Relaxed structures: InAs0.9375Sb0.0625/In0.5625Al0.4375As on GaSb(001)

Each layer is strained to the substrate's lattice, and an alloy is one quasirandom cell.

A superlattice of the two layers (Al11As47In37Sb), relaxed in r2SCAN:
96
Lattice="8.6394 0 0 0 8.6394 0 0 0 35.3502" pbc="T T T"
In 8.623 8.615 0.733
In 4.335 4.346 0.78
In 8.622 4.344 0.768
In 4.335 8.617 0.781
As 2.158 4.326 2.273
As 6.48 4.342 2.312
As 2.149 8.633 2.261
As 6.49 8.616 2.299
In 2.167 2.157 3.783
In 6.471 2.156 3.792
In 2.157 6.483 3.806
In 6.483 6.482 3.848
As 0.003 2.159 5.287
As 4.317 2.158 5.329
As 4.309 6.482 5.35
As 0.011 6.48 5.35
In 0.004 0.029 6.833
In 0.004 4.292 6.832
In 4.317 0.005 6.87
In 4.317 4.315 6.868
As 2.141 0.024 8.376
As 6.499 0.023 8.37
As 2.14 4.296 8.378
As 6.5 4.297 8.372
In 2.152 2.158 9.941
In 6.488 2.158 9.94
In 2.067 6.482 9.855
In 6.573 6.481 9.854
As 0.002 2.151 11.479
As 4.319 2.159 11.46
As 0.001 6.488 11.485
Sb 4.32 6.48 11.469
In 0.004 0.008 13.035
In 0.004 4.312 13.001
In 4.317 0.095 13.081
In 4.318 4.225 13.081
As 2.16 0.023 14.594
As 6.481 0.032 14.58
As 2.141 4.296 14.567
As 6.5 4.288 14.553
In 6.455 6.469 16.041
In 2.161 2.171 16.133
In 6.481 2.172 16.13
In 2.188 6.468 16.078
As 8.624 6.497 17.535
As 0 2.142 17.632
As 4.341 6.387 17.631
As 4.322 2.253 17.679
Al 4.338 4.339 19.047
In 8.617 4.351 19.053
In 4.34 8.622 19.096
In 8.617 8.606 19.119
As 2.259 4.42 20.42
As 6.377 4.324 20.502
As 2.165 8.544 20.598
As 6.472 0 20.677
In 2.176 2.218 21.915
Al 6.461 2.216 21.89
Al 2.18 6.424 21.876
Al 6.458 6.427 21.879
As 4.322 6.374 23.193
As 8.635 6.362 23.158
As 4.439 2.258 23.314
As 8.52 2.267 23.282
Al 4.354 4.353 24.642
Al 8.603 4.353 24.631
In 8.595 8.598 24.648
In 4.356 8.599 24.654
As 2.159 4.321 25.881
As 6.48 4.437 26.001
As 2.164 0.006 26.096
As 6.467 8.536 26.219
In 2.181 2.23 27.515
In 6.462 2.228 27.521
In 2.181 6.418 27.505
Al 6.465 6.423 27.511
As 8.531 6.448 28.868
As 0.003 2.177 28.996
As 4.435 6.351 28.956
As 4.321 2.279 29.079
In 4.359 8.598 30.41
In 8.596 8.591 30.415
Al 4.357 4.355 30.451
In 8.599 4.356 30.464
As 2.263 4.442 31.808
As 6.373 4.323 31.938
As 2.16 8.52 31.868
As 6.475 8.637 31.999
In 2.179 2.177 33.214
Al 2.184 6.465 33.241
Al 6.458 2.174 33.263
Al 6.456 6.467 33.261
As 0.003 6.461 34.519
As 4.413 2.158 34.649
As 8.546 2.176 34.603
As 4.317 6.483 34.565
